Relaxed structures: Pm-3m SrTiO3(110) on F-43m CdSe(110)

4 cells of SrTiO3(110) on 3 of CdSe(110), with [001] along [1-1-2]; the film is strained by −4.1% and −4.1% in the plane and +2.8% along its normal. The learned potential PET-MAD placed the film on the substrate, for up to three pairs of terminations. DFT then relaxed up to 6 Å on each side of the interface, with the rest of the substrate held and the rest of the film rigid, and the same atoms of each slab alone.

The interface (33 Cd, 84 O, 33 Se, 28 Sr and 28 Ti atoms), relaxed in r2SCAN+rVV10:
206
Lattice="4.3211 6.1109 0 -8.6421 6.1109 0 0 0 56" pbc="T T F"
Se -2.155 1.693 6.582
Se -6.476 7.804 6.582
Se -2.155 7.804 6.582
Cd 0.005 0.479 7.314
Cd -4.316 6.59 7.314
Cd 0.005 6.59 7.314
Cd -2.156 3.071 8.807
Cd 2.165 3.071 8.807
Cd -2.156 9.182 8.807
Se -4.318 4.598 8.976
Se 0.003 4.598 8.976
Se -4.318 10.708 8.976
Se -2.156 1.574 11.044
Se -6.477 7.685 11.044
Se -2.156 7.685 11.044
Cd 0.005 0.041 11.133
Cd -4.316 6.152 11.133
Cd 0.005 6.152 11.133
Cd -2.16 3.055 13.239
Cd 2.16 3.055 13.239
Se -4.321 4.583 13.239
Se 0 4.583 13.239
Cd -2.16 9.166 13.239
Se -4.321 10.694 13.239
Cd 0 0 15.399
Se -2.161 1.528 15.399
Cd -4.321 6.111 15.399
Cd 0 6.111 15.399
Se -6.482 7.639 15.399
Se -2.161 7.639 15.399
Cd -2.16 3.055 17.56
Cd 2.16 3.055 17.56
Se -4.321 4.583 17.56
Se 0 4.583 17.56
Cd -2.16 9.166 17.56
Se -4.321 10.694 17.56
Cd 0 0 19.72
Se -2.16 1.528 19.72
Cd -4.321 6.111 19.72
Cd 0 6.111 19.72
Se -6.482 7.639 19.72
Se -2.161 7.639 19.72
Cd -2.16 3.055 21.881
Cd 2.16 3.055 21.881
Se -4.321 4.583 21.881
Se 0 4.583 21.881
Cd -2.16 9.166 21.881
Se -4.321 10.694 21.881
Se -6.436 7.562 23.945
Cd -0.05 0.113 23.95
Cd -0.001 6.159 23.988
Se -2.179 7.627 24.03
Se -2.199 1.622 24.143
Cd -4.273 5.985 24.14
Cd 2 3.211 25.888
Se -4.318 10.552 25.89
Se -0.167 4.677 26.178
Cd -2.084 9.186 26.15
Se -4.243 4.578 26.425
Cd -2.092 2.883 26.547
Cd -4.572 6.689 28.046
Se -6.796 7.926 28.032
Cd -4.019 11.981 27.981
Cd -0.197 6.401 28.161
Se 2.356 7.167 28.478
Se -2.343 7.977 28.488
O -7.549 5.649 30.115
O -0.895 5.805 30.174
O -3.404 2.935 30.309
O -5.282 9.09 30.314
O -4.928 6.348 30.765
O -0.681 3.286 30.986
Sr 1.304 1.893 31.134
Ti -2.133 2.078 31.137
Sr -2.964 5.025 31.333
Ti -6.33 5.078 31.317
Ti -4.22 8.14 31.293
Ti 0.132 4.997 31.405
Sr 3.464 5.053 31.436
O 1.416 6.414 31.393
Sr -0.898 7.994 31.427
O -2.848 9.476 31.482
O 1.396 4.011 32.62
O -0.679 1.163 32.691
O -4.993 4.262 32.669
O -7.079 5.868 32.748
O -2.961 7.093 32.699
O -2.804 2.681 32.835
O -0.799 5.522 32.846
O -5.131 8.507 32.854
O -0.78 7.979 34.016
O -5.048 11.005 33.971
Ti 0.233 0.429 34.122
Ti -4.045 3.443 34.112
Ti -6.229 9.518 34.137
Sr -0.811 3.395 34.215
Ti -1.946 6.498 34.177
Sr 1.354 6.506 34.158
Sr -2.965 9.546 34.17
O -2.951 4.938 34.316
Sr -5.133 6.456 34.262
O 1.347 1.903 34.361
O -0.853 1.066 35.545
O 1.385 4.262 35.517
O -2.993 2.625 35.598
O -5.154 4.137 35.553
O -7.306 5.673 35.576
O -0.797 5.76 35.607
O -2.95 7.293 35.553
O -5.112 8.816 35.603
Ti -1.891 1.896 36.986
O -0.81 3.424 36.986
Ti -6.212 4.952 36.986
Sr -2.971 4.952 36.986
Ti 0.27 4.952 36.986
O -5.131 6.479 36.986
O 1.35 6.479 36.986
Sr -7.292 8.007 36.986
Ti -4.051 8.007 36.986
Sr -0.81 8.007 36.986
O -2.971 9.535 36.986
Sr -5.131 11.063 36.986
O -0.81 1.132 38.404
O -2.971 2.66 38.404
O -5.131 4.188 38.404
O 1.35 4.188 38.404
O -7.292 5.716 38.404
O -0.81 5.716 38.404
O -2.971 7.243 38.404
O -5.131 8.771 38.404
Ti -4.051 3.424 39.821
Sr -0.81 3.424 39.821
O -2.971 4.952 39.821
Ti -8.372 6.48 39.821
Sr -5.131 6.479 39.821
Ti -1.891 6.479 39.821
Sr 1.35 6.479 39.821
O -7.292 8.007 39.821
O -0.81 8.007 39.821
Ti -6.212 9.535 39.821
Sr -2.971 9.535 39.821
O -5.131 11.063 39.821
O -0.81 1.132 41.239
O -2.971 2.66 41.239
O -5.131 4.188 41.239
O 1.35 4.188 41.239
O -7.292 5.716 41.239
O -0.81 5.716 41.239
O -2.971 7.243 41.239
O -5.131 8.771 41.239
Ti -1.891 1.896 42.656
O -0.81 3.424 42.656
Ti -6.212 4.952 42.656
Sr -2.971 4.952 42.656
Ti 0.27 4.952 42.656
O -5.131 6.479 42.656
O 1.35 6.479 42.656
Sr -7.292 8.007 42.656
Ti -4.051 8.007 42.656
Sr -0.81 8.007 42.656
O -2.971 9.535 42.656
Sr -5.131 11.063 42.656
O -0.81 1.132 44.074
O -2.971 2.66 44.074
O -5.131 4.188 44.074
O 1.35 4.188 44.074
O -7.292 5.716 44.074
O -0.81 5.716 44.074
O -2.971 7.243 44.074
O -5.131 8.771 44.074
Sr -0.83 3.44 45.446
Sr -5.151 6.495 45.446
Sr 1.331 6.495 45.446
Sr -2.99 9.551 45.446
Ti 0.22 0.406 45.505
Ti -4.101 3.461 45.505
Ti 2.381 3.461 45.505
O -2.945 4.934 45.504
Ti -1.94 6.517 45.505
O -7.266 7.99 45.504
O -0.785 7.99 45.504
O -5.106 11.045 45.504
O -2.879 2.597 46.838
O -7.2 5.652 46.838
O -0.719 5.652 46.838
O -5.04 8.708 46.838
O -0.765 1.101 46.948
O -5.086 4.157 46.948
O 1.396 4.157 46.948
O -2.925 7.212 46.948
Sr 1.29 1.942 48.236
Sr -3.031 4.997 48.236
Sr 3.45 4.997 48.236
Sr -0.871 8.053 48.236
Ti -2.105 2.051 48.41
Ti -6.426 5.107 48.41
Ti 0.055 5.107 48.41
Ti -4.266 8.162 48.41
O -0.652 3.316 48.638
O -4.973 6.371 48.638
O 1.509 6.371 48.638
O -2.812 9.427 48.638
O -3.269 2.872 49.415
O -7.59 5.927 49.415
O -1.108 5.927 49.415
O -5.429 8.983 49.415

The strained slab of Pm-3m SrTiO3(110) alone (84 O, 28 Sr and 28 Ti atoms), relaxed in r2SCAN+rVV10:
140
Lattice="4.3211 6.1109 0 -8.6421 6.1109 0 0 0 33.6" pbc="T T F"
O -3.249 2.859 7.217
O -7.571 5.914 7.217
O -1.089 5.914 7.217
O -5.41 8.97 7.217
O -0.634 3.301 7.988
O -4.955 6.357 7.989
O 1.526 6.357 7.989
O -2.794 9.412 7.988
Ti -2.084 2.035 8.212
Ti -6.405 5.09 8.212
Ti 0.076 5.09 8.212
Ti -4.244 8.146 8.212
Sr 1.309 1.927 8.381
Sr -3.012 4.983 8.381
Sr 3.469 4.983 8.38
Sr -0.851 8.038 8.38
O -0.75 1.091 9.664
O -5.071 4.146 9.664
O 1.411 4.147 9.664
O -2.91 7.202 9.664
O -2.861 2.584 9.791
O -7.183 5.638 9.791
O -0.701 5.639 9.791
O -5.021 8.695 9.791
Ti 0.234 0.396 11.111
Ti -4.087 3.451 11.111
Ti 2.394 3.451 11.111
O -2.929 4.924 11.111
Ti -1.927 6.507 11.111
O -7.25 7.979 11.11
O -0.768 7.979 11.111
O -5.09 11.035 11.112
Sr -0.814 3.428 11.168
Sr -5.135 6.483 11.167
Sr 1.347 6.483 11.167
Sr -2.974 9.539 11.168
O -0.809 1.133 12.523
O -5.13 4.188 12.523
O 1.351 4.188 12.523
O -2.97 7.244 12.523
O -2.975 2.664 12.574
O -7.296 5.72 12.574
O -0.814 5.72 12.574
O -5.135 8.775 12.574
Ti -1.893 1.899 13.961
O -0.813 3.427 13.961
Ti -6.215 4.955 13.961
Sr -2.974 4.955 13.961
Ti 0.267 4.955 13.961
O -5.134 6.482 13.961
O 1.347 6.482 13.961
Sr -7.295 8.01 13.961
Ti -4.054 8.01 13.961
Sr -0.813 8.01 13.961
O -2.974 9.538 13.961
Sr -5.134 11.066 13.961
O -0.813 1.135 15.378
O -2.974 2.663 15.378
O -5.134 4.191 15.378
O 1.347 4.191 15.378
O -7.295 5.719 15.378
O -0.813 5.719 15.378
O -2.974 7.246 15.378
O -5.134 8.774 15.378
Ti -4.054 3.427 16.796
Sr -0.813 3.427 16.796
O -2.974 4.955 16.796
Ti -8.375 6.482 16.796
Sr -5.134 6.482 16.796
Ti -1.894 6.482 16.796
Sr 1.347 6.482 16.796
O -7.295 8.01 16.796
O -0.813 8.01 16.796
Ti -6.215 9.538 16.796
Sr -2.974 9.538 16.796
O -5.134 11.066 16.796
O -0.813 1.135 18.213
O -2.974 2.663 18.213
O -5.134 4.191 18.213
O 1.347 4.191 18.213
O -7.295 5.719 18.213
O -0.813 5.719 18.213
O -2.974 7.246 18.213
O -5.134 8.774 18.213
Ti -1.893 1.899 19.631
O -0.813 3.427 19.631
Ti -6.215 4.955 19.631
Sr -2.974 4.955 19.631
Ti 0.267 4.955 19.631
O -5.134 6.482 19.631
O 1.347 6.482 19.631
Sr -7.295 8.01 19.631
Ti -4.054 8.01 19.631
Sr -0.813 8.01 19.631
O -2.974 9.538 19.631
Sr -5.134 11.066 19.631
O -0.813 1.135 21.048
O -2.974 2.663 21.048
O -5.134 4.191 21.048
O 1.347 4.191 21.048
O -7.295 5.719 21.048
O -0.813 5.719 21.048
O -2.974 7.246 21.048
O -5.134 8.774 21.048
Sr -0.832 3.443 22.42
Sr -5.154 6.498 22.42
Sr 1.328 6.498 22.42
Sr -2.993 9.554 22.42
Ti 0.217 0.409 22.48
Ti -4.104 3.464 22.48
Ti 2.378 3.464 22.48
O -2.948 4.938 22.478
Ti -1.943 6.52 22.48
O -7.269 7.993 22.478
O -0.787 7.993 22.478
O -5.109 11.048 22.478
O -2.882 2.6 23.812
O -7.203 5.655 23.812
O -0.722 5.655 23.812
O -5.043 8.711 23.812
O -0.768 1.104 23.923
O -5.089 4.16 23.923
O 1.393 4.16 23.923
O -2.928 7.215 23.923
Sr 1.287 1.945 25.21
Sr -3.034 5 25.21
Sr 3.447 5 25.21
Sr -0.874 8.056 25.21
Ti -2.108 2.054 25.384
Ti -6.429 5.11 25.384
Ti 0.052 5.11 25.384
Ti -4.269 8.165 25.384
O -0.655 3.319 25.612
O -4.976 6.374 25.612
O 1.506 6.374 25.612
O -2.815 9.43 25.612
O -3.272 2.875 26.389
O -7.593 5.93 26.389
O -1.111 5.93 26.389
O -5.432 8.986 26.389
